Relaxed crystal structures

LuInO3 (P63cm), relaxed in HSE06:
{"group": "P6_3cm", "cell": {"a": 6.209, "c": 12.187}, "sites": [["Lu", "2a", 0, 0, 0], ["Lu", "4b", "1/3", "2/3", 0.0351], ["In", "6c", 0.3333, 0, 0.2696], ["O", "2a", 0, 0, 0.3046], ["O", "4b", "1/3", "2/3", 0.2391], ["O", "6c", 0.3042, 0, 0.0974], ["O", "6c", 0.3649, 0, 0.4396]]}

LuInO3 (Ibca), relaxed in HSE06:
{"group": "Ibca", "cell": {"a": 10.265, "b": 10.289, "c": 10.276}, "sites": [["In", "8b", 0.25, 0.25, 0.25], ["In", "8c", 0.4661, 0, 0.25], ["Lu", "8d", 0.25, 0.4677, 0], ["Lu", "8e", 0, 0.25, 0.4654], ["O", "16f", 0.391, 0.1525, 0.3786], ["O", "16f", 0.3821, 0.3929, 0.1541], ["O", "16f", 0.1554, 0.3781, 0.3886]]}

Sr2LuBiO6 (P21/c), relaxed in HSE06:
{"group": "P2_1/c", "cell": {"a": 5.846, "b": 5.943, "c": 10.158, "beta": 125.04}, "sites": [["Sr", "4e", 0.2595, 0.0407, 0.75], ["Lu", "2a", 0, 0, 0], ["Bi", "2d", 0.5, 0, 0.5], ["O", "4e", 0.1713, 0.0284, 0.2573], ["O", "4e", 0.2592, 0.7021, 0.0445], ["O", "4e", 0.3472, 0.2151, 0.0466]]}

BaSrLuBiO6 (Pc), relaxed in HSE06:
{"group": "Pc", "cell": {"a": 5.95, "b": 5.979, "c": 10.291, "beta": 125.2}, "sites": [["Ba", "2a", 0, 0.237, 0], ["Sr", "2a", 0.4861, 0.2859, 0.4996], ["Lu", "2a", 0.7465, 0.2462, 0.2501], ["Bi", "2a", 0.2458, 0.2477, 0.7488], ["O", "2a", 0.0155, 0.4748, 0.7815], ["O", "2a", 0.0817, 0.0286, 0.2906], ["O", "2a", 0.436, 0.4859, 0.2154], ["O", "2a", 0.4823, 0.041, 0.7081], ["O", "2a", 0.5471, 0.2719, 0.9928], ["O", "2a", 0.9227, 0.2395, 0.5068]]}

BaSrLuBiO6 (P21), relaxed in HSE06:
{"group": "P2_1", "cell": {"a": 5.949, "b": 5.972, "c": 10.3, "beta": 125.16}, "sites": [["Ba", "2a", 0.2574, 0.022, 0.5004], ["Sr", "2a", 0.7459, 0.9715, -0.0002], ["Lu", "2a", 0.0043, 0.0025, 0.7541], ["Bi", "2a", 0.4933, 0.0037, 0.2448], ["O", "2a", 0.1764, 0.0278, 0.0054], ["O", "2a", 0.7978, 0.9968, 0.4913], ["O", "2a", 0.2725, 0.718, 0.794], ["O", "2a", 0.7472, 0.2902, 0.723], ["O", "2a", 0.3328, 0.2309, 0.7944], ["O", "2a", 0.6848, 0.7788, 0.7216]]}
